Relaxed structures from a DFT study of a single Cu adatom at a B step (with a triangular microfacet), with Co in every second site of its edge, of Cu(111)

They can include metastable forms and reference structures, such as a clean host or a free molecule. Learned potentials proposed many of the starting structures, and made any amorphous part.

A clean slab (Co2Cu94), relaxed in r2SCAN+rVV10 with the first 48 atoms held:
96
Lattice="10.0709 0 0 0 11.8092 0 0 0 24.2" pbc="T T F"
Cu 0 4.294 2
Cu 2.518 4.294 2
Cu 5.036 4.294 2
Cu 7.553 4.294 2
Cu 1.259 6.441 2.38
Cu 3.777 6.441 2.38
Cu 6.295 6.441 2.38
Cu 8.812 6.441 2.38
Cu 0 8.588 2.759
Cu 2.518 8.588 2.759
Cu 5.036 8.588 2.759
Cu 7.553 8.588 2.759
Cu 1.259 10.736 3.139
Cu 3.777 10.736 3.139
Cu 6.295 10.736 3.139
Cu 8.812 10.736 3.139
Cu 0 1.074 3.518
Cu 2.518 1.074 3.518
Cu 5.036 1.074 3.518
Cu 7.553 1.074 3.518
Cu 1.259 3.221 3.898
Cu 3.777 3.221 3.898
Cu 6.295 3.221 3.898
Cu 8.812 3.221 3.898
Cu 0 5.368 4.277
Cu 2.518 5.368 4.277
Cu 5.036 5.368 4.277
Cu 7.553 5.368 4.277
Cu 1.259 7.515 4.657
Cu 3.777 7.515 4.657
Cu 6.295 7.515 4.657
Cu 8.812 7.515 4.657
Cu 0 9.662 5.037
Cu 2.518 9.662 5.037
Cu 5.036 9.662 5.037
Cu 7.553 9.662 5.037
Cu 1.259 0 5.416
Cu 3.777 0 5.416
Cu 6.295 0 5.416
Cu 8.812 0 5.416
Cu 0 2.147 5.796
Cu 2.518 2.147 5.796
Cu 5.036 2.147 5.796
Cu 7.553 2.147 5.796
Cu 1.259 4.294 6.175
Cu 3.777 4.294 6.175
Cu 6.295 4.294 6.175
Cu 8.812 4.294 6.175
Cu 0.002 6.45 6.542
Cu 2.517 6.45 6.542
Cu 5.037 6.45 6.542
Cu 7.552 6.45 6.542
Cu 1.259 8.583 6.926
Cu 3.777 8.579 6.934
Cu 6.295 8.583 6.926
Cu 8.812 8.579 6.934
Cu 0.001 10.722 7.303
Cu 2.518 10.722 7.303
Cu 5.036 10.722 7.303
Cu 7.553 10.722 7.303
Cu 1.259 1.063 7.671
Cu 3.777 1.063 7.673
Cu 6.295 1.063 7.671
Cu 8.812 1.063 7.673
Cu 0.002 3.216 8.052
Cu 2.516 3.216 8.052
Cu 5.037 3.216 8.052
Cu 7.552 3.216 8.052
Cu 1.259 5.385 8.418
Cu 3.777 5.373 8.397
Cu 6.295 5.385 8.418
Cu 8.812 5.374 8.396
Cu 0.005 7.571 8.857
Cu 2.514 7.57 8.857
Cu 5.04 7.57 8.857
Cu 7.549 7.571 8.857
Cu 1.259 9.689 9.206
Cu 3.777 9.683 9.206
Cu 6.295 9.689 9.206
Cu 8.812 9.683 9.206
Cu 2.521 0.003 9.554
Cu 5.033 0.003 9.554
Cu 7.556 0.003 9.554
Cu 10.069 0.003 9.554
Cu 1.259 2.123 9.919
Cu 3.777 2.138 9.922
Cu 6.295 2.123 9.919
Cu 8.812 2.138 9.922
Cu 0.007 4.254 10.302
Cu 2.511 4.254 10.302
Cu 5.043 4.254 10.302
Cu 7.547 4.254 10.302
Cu 1.259 6.378 10.625
Co 3.777 6.352 10.58
Cu 6.295 6.378 10.625
Co 8.812 6.352 10.58

A clean slab (Co2Cu94), relaxed in PBEsol with the first 48 atoms held:
96
Lattice="10.08 0 0 0 11.8198 0 0 0 24.2218" pbc="T T F"
Cu 0 4.298 2.002
Cu 2.52 4.298 2.002
Cu 5.04 4.298 2.002
Cu 7.56 4.298 2.002
Cu 1.26 6.447 2.382
Cu 3.78 6.447 2.382
Cu 6.3 6.447 2.382
Cu 8.82 6.447 2.382
Cu 0 8.596 2.762
Cu 2.52 8.596 2.762
Cu 5.04 8.596 2.762
Cu 7.56 8.596 2.762
Cu 1.26 10.745 3.142
Cu 3.78 10.745 3.142
Cu 6.3 10.745 3.142
Cu 8.82 10.745 3.142
Cu 0 1.075 3.521
Cu 2.52 1.075 3.521
Cu 5.04 1.075 3.521
Cu 7.56 1.075 3.521
Cu 1.26 3.224 3.901
Cu 3.78 3.224 3.901
Cu 6.3 3.224 3.901
Cu 8.82 3.224 3.901
Cu 0 5.373 4.281
Cu 2.52 5.373 4.281
Cu 5.04 5.373 4.281
Cu 7.56 5.373 4.281
Cu 1.26 7.522 4.661
Cu 3.78 7.522 4.661
Cu 6.3 7.522 4.661
Cu 8.82 7.522 4.661
Cu 0 9.671 5.041
Cu 2.52 9.671 5.041
Cu 5.04 9.671 5.041
Cu 7.56 9.671 5.041
Cu 1.26 0 5.421
Cu 3.78 0 5.421
Cu 6.3 0 5.421
Cu 8.82 0 5.421
Cu 0 2.149 5.801
Cu 2.52 2.149 5.801
Cu 5.04 2.149 5.801
Cu 7.56 2.149 5.801
Cu 1.26 4.298 6.181
Cu 3.78 4.298 6.181
Cu 6.3 4.298 6.181
Cu 8.82 4.298 6.181
Cu 0.001 6.457 6.547
Cu 2.52 6.457 6.547
Cu 5.041 6.457 6.547
Cu 7.56 6.457 6.547
Cu 1.26 8.588 6.935
Cu 3.78 8.589 6.94
Cu 6.3 8.588 6.935
Cu 8.82 8.589 6.94
Cu 0.001 10.734 7.307
Cu 2.519 10.734 7.307
Cu 5.041 10.734 7.307
Cu 7.559 10.734 7.307
Cu 1.26 1.068 7.679
Cu 3.78 1.066 7.678
Cu 6.3 1.068 7.679
Cu 8.82 1.066 7.678
Cu 0.002 3.22 8.058
Cu 2.519 3.219 8.058
Cu 5.042 3.219 8.058
Cu 7.559 3.22 8.058
Cu 1.26 5.388 8.418
Cu 3.78 5.383 8.409
Cu 6.3 5.388 8.418
Cu 8.82 5.384 8.409
Cu -0.001 7.577 8.875
Cu 2.522 7.577 8.876
Cu 5.039 7.577 8.876
Cu 7.561 7.577 8.875
Cu 1.26 9.698 9.208
Cu 3.78 9.698 9.211
Cu 6.3 9.698 9.208
Cu 8.82 9.698 9.211
Cu 2.522 0.007 9.559
Cu 5.038 0.007 9.559
Cu 7.562 0.007 9.559
Cu 10.078 0.007 9.559
Cu 1.26 2.133 9.928
Cu 3.78 2.14 9.931
Cu 6.3 2.133 9.928
Cu 8.82 2.14 9.931
Cu 0 4.263 10.31
Cu 2.521 4.263 10.31
Cu 5.04 4.263 10.31
Cu 7.561 4.263 10.31
Co 3.78 6.339 10.56
Co 8.82 6.34 10.56
Cu 1.26 6.372 10.622
Cu 6.3 6.372 10.622

A clean slab (Co2Cu94), relaxed in RPBE with the first 48 atoms held:
96
Lattice="10.3891 0 0 0 12.1823 0 0 0 24.9647" pbc="T T F"
Cu 0 4.43 2.063
Cu 2.598 4.43 2.063
Cu 5.195 4.43 2.063
Cu 7.792 4.43 2.063
Cu 1.299 6.645 2.455
Cu 3.896 6.645 2.455
Cu 6.494 6.645 2.455
Cu 9.091 6.645 2.455
Cu 0 8.86 2.846
Cu 2.598 8.86 2.846
Cu 5.195 8.86 2.846
Cu 7.792 8.86 2.846
Cu 1.299 11.075 3.238
Cu 3.896 11.075 3.238
Cu 6.494 11.075 3.238
Cu 9.091 11.075 3.238
Cu 0 1.107 3.629
Cu 2.598 1.107 3.629
Cu 5.195 1.107 3.629
Cu 7.792 1.107 3.629
Cu 1.299 3.322 4.021
Cu 3.896 3.322 4.021
Cu 6.494 3.322 4.021
Cu 9.091 3.322 4.021
Cu 0 5.537 4.413
Cu 2.598 5.537 4.413
Cu 5.195 5.537 4.413
Cu 7.792 5.537 4.413
Cu 1.299 7.752 4.804
Cu 3.896 7.752 4.804
Cu 6.494 7.752 4.804
Cu 9.091 7.752 4.804
Cu 0 9.967 5.196
Cu 2.598 9.967 5.196
Cu 5.195 9.967 5.196
Cu 7.792 9.967 5.196
Cu 1.299 0 5.587
Cu 3.896 0 5.587
Cu 6.494 0 5.587
Cu 9.091 0 5.587
Cu 0 2.215 5.979
Cu 2.598 2.215 5.979
Cu 5.195 2.215 5.979
Cu 7.792 2.215 5.979
Cu 1.299 4.43 6.37
Cu 3.896 4.43 6.37
Cu 6.494 4.43 6.37
Cu 9.091 4.43 6.37
Cu 0.002 6.653 6.744
Cu 2.596 6.653 6.744
Cu 5.196 6.653 6.744
Cu 7.791 6.653 6.744
Cu 1.299 8.85 7.145
Cu 6.494 8.85 7.145
Cu 3.896 8.848 7.151
Cu 9.091 8.848 7.151
Cu 0.001 11.063 7.525
Cu 2.597 11.063 7.525
Cu 5.196 11.063 7.525
Cu 7.792 11.063 7.525
Cu 1.299 1.101 7.909
Cu 3.896 1.099 7.909
Cu 6.494 1.101 7.909
Cu 9.091 1.1 7.91
Cu 0.002 3.319 8.302
Cu 2.596 3.319 8.302
Cu 5.197 3.319 8.302
Cu 7.79 3.319 8.302
Cu 3.896 5.546 8.657
Cu 9.091 5.546 8.657
Cu 1.299 5.556 8.68
Cu 6.494 5.556 8.68
Cu 0.001 7.809 9.146
Cu 2.597 7.809 9.146
Cu 5.195 7.809 9.146
Cu 7.792 7.809 9.146
Cu 1.299 10 9.48
Cu 3.896 9.997 9.483
Cu 6.494 10 9.48
Cu 9.091 9.997 9.483
Cu 2.6 0.007 9.846
Cu 5.193 0.007 9.846
Cu 7.794 0.007 9.846
Cu 10.387 0.007 9.846
Cu 1.299 2.196 10.227
Cu 3.896 2.206 10.23
Cu 6.494 2.196 10.227
Cu 9.091 2.206 10.229
Cu 0.003 4.39 10.626
Cu 2.595 4.39 10.626
Cu 5.197 4.39 10.626
Cu 7.79 4.39 10.626
Co 3.896 6.524 10.878
Co 9.091 6.524 10.878
Cu 1.299 6.568 10.962
Cu 6.494 6.568 10.962
